Relaxed surfaces of Sc3AlSi2 (Cmcm)

Miller indices refer to the conventional cell with roughly a = 3.9 Å, b = 10.2 Å, c = 11.3 Å. A slab's termination, or an adsorbate's site, needn't be the most stable one. Unless it was free, the lattice is the bulk crystal's, which may come from another functional.

A (041) slab (10 Al, 30 Sc and 20 Si atoms), relaxed in r2SCAN with the first 27 atoms held:
60
Lattice="4.0195 0 0 2.0098 23.1454 0 0 0 28.7837" pbc="T T F"
Sc 2.01 5.761 11.71
Si 4.02 7.713 11.832
Si 4.02 13.555 12.082
Sc 2.01 2.152 12.366
Sc 2.01 15.448 12.365
Si 4.02 4.045 12.649
Si 4.02 9.887 12.899
Sc 2.01 11.839 13.021
Sc 4.02 21.427 13.229
Al 4.02 0.337 13.334
Al 4.02 6.239 13.854
Sc 2.01 8.294 13.96
Sc 4.02 17.881 14.168
Si 2.01 19.833 14.29
Si 4.02 2.53 14.539
Sc 2.01 4.423 14.823
Sc 4.02 14.273 14.824
Si 2.01 16.166 15.107
Si 2.01 22.008 15.357
Sc 2.01 0.815 15.479
Sc 4.02 10.402 15.686
Al 2.01 12.457 15.792
Al 2.01 18.359 16.312
Sc 4.02 20.415 16.418
Sc 4.02 6.857 16.626
Si 2.01 8.809 16.747
Si 2.01 14.651 16.997
Sc 4.02 1.299 7.638
Si 2.01 3.132 8.044
Al 4.02 22.434 8.321
Sc 2.01 20.378 8.438
Si 4.02 18.726 9.332
Sc 2.01 16.817 9.354
Si 2.01 1.414 9.681
Sc 4.02 3.343 9.934
Sc 2.01 13.207 10.056
Si 4.02 15.075 10.149
Si 4.02 20.922 10.399
Sc 2.01 22.844 10.582
Al 4.02 11.346 10.803
Sc 2.01 9.344 10.907
Al 4.02 17.272 11.404
Sc 2.01 19.32 11.509
Sc 4.02 3.238 17.272
Sc 4.02 16.565 17.255
Si 2.01 5.153 17.581
Sc 4.02 12.925 17.842
Si 2.01 11.006 17.852
Sc 2.01 22.532 18.117
Al 2.01 1.429 18.249
Sc 4.02 9.356 18.731
Al 2.01 7.359 18.854
Sc 2.01 19.058 19.037
Si 4.02 20.93 19.206
Si 2.01 3.623 19.49
Sc 4.02 5.491 19.592
Sc 4.02 1.888 20.29
Si 4.02 23.101 20.304
Al 4.02 19.17 21.063
Sc 2.01 21.408 21.164

A (103) slab (16 Al, 48 Sc and 32 Si atoms), relaxed in r2SCAN:
96
Lattice="10.0727 0 0 0 16.5226 0 0 0 24.6639" pbc="T T F"
Al 5.806 1.15 7.424
Al 9.303 9.411 7.424
Si 9.309 3.901 7.526
Si 5.785 6.621 7.539
Si 5.801 12.163 7.526
Si 9.324 14.882 7.539
Sc 8.691 1.015 7.639
Sc 6.549 3.912 7.565
Sc 6.418 9.276 7.639
Sc 8.56 12.173 7.565
Sc 8.553 6.509 7.724
Sc 6.556 14.77 7.724
Al 0.841 2.442 8.723
Al 4.196 10.703 8.723
Si 4.303 5.203 8.781
Si 0.734 7.96 8.784
Si 0.734 13.464 8.781
Si 4.303 16.221 8.784
Sc 1.401 5.25 8.872
Sc 3.635 13.511 8.872
Sc 3.725 2.442 8.975
Sc 3.626 7.886 8.988
Sc 1.311 10.704 8.975
Sc 1.41 16.148 8.988
Sc 6.48 6.733 10.23
Sc 8.629 14.994 10.23
Sc 6.486 1.087 10.342
Si 9.329 1.191 10.295
Al 5.898 3.946 10.302
Sc 8.748 3.914 10.277
Si 9.331 6.695 10.308
Sc 8.623 9.348 10.342
Si 5.78 9.453 10.295
Sc 6.361 12.175 10.277
Al 9.211 12.207 10.302
Si 5.778 14.956 10.308
Sc 1.438 8.208 11.54
Sc 3.598 16.47 11.54
Sc 3.719 5.4 11.617
Si 4.258 8.149 11.643
Sc 1.317 13.661 11.617
Si 0.779 16.41 11.643
Sc 1.435 2.582 11.665
Si 4.257 2.641 11.652
Al 0.889 5.396 11.658
Sc 3.602 10.843 11.665
Si 0.779 10.902 11.652
Al 4.147 13.657 11.658
Si 5.815 1.371 13.012
Sc 8.638 1.431 12.999
Si 9.294 4.125 13.021
Al 5.925 6.878 13.006
Sc 8.756 6.874 13.047
Si 9.294 9.632 13.012
Sc 6.471 9.692 12.999
Si 5.815 12.386 13.021
Sc 6.353 15.135 13.047
Al 9.184 15.139 13.006
Sc 6.475 4.065 13.124
Sc 8.634 12.326 13.124
Sc 3.587 2.925 14.322
Sc 1.449 11.187 14.322
Sc 1.325 0.098 14.386
Al 4.175 0.067 14.362
Si 0.743 2.821 14.369
Sc 1.444 5.541 14.434
Si 4.294 5.578 14.356
Al 0.862 8.328 14.362
Sc 3.712 8.36 14.386
Si 4.293 11.082 14.369
Si 0.742 13.84 14.356
Sc 3.592 13.802 14.434
Sc 6.348 1.57 15.689
Sc 8.662 4.387 15.676
Sc 8.761 9.831 15.689
Sc 6.447 12.648 15.676
Sc 6.438 7.023 15.792
Sc 8.671 15.285 15.792
Al 9.232 1.57 15.941
Si 5.77 4.314 15.88
Si 9.339 7.071 15.883
Al 5.877 9.831 15.941
Si 9.339 12.575 15.88
Si 5.77 15.332 15.883
Sc 3.517 5.765 16.94
Sc 1.519 14.026 16.94
Sc 1.382 2.997 17.025
Sc 3.655 11.259 17.025
Si 0.764 0.111 17.138
Sc 3.524 0.1 17.099
Si 0.748 5.653 17.125
Sc 1.512 8.362 17.099
Si 4.272 8.372 17.138
Si 4.288 13.914 17.125
Al 4.267 2.862 17.24
Al 0.77 11.124 17.24
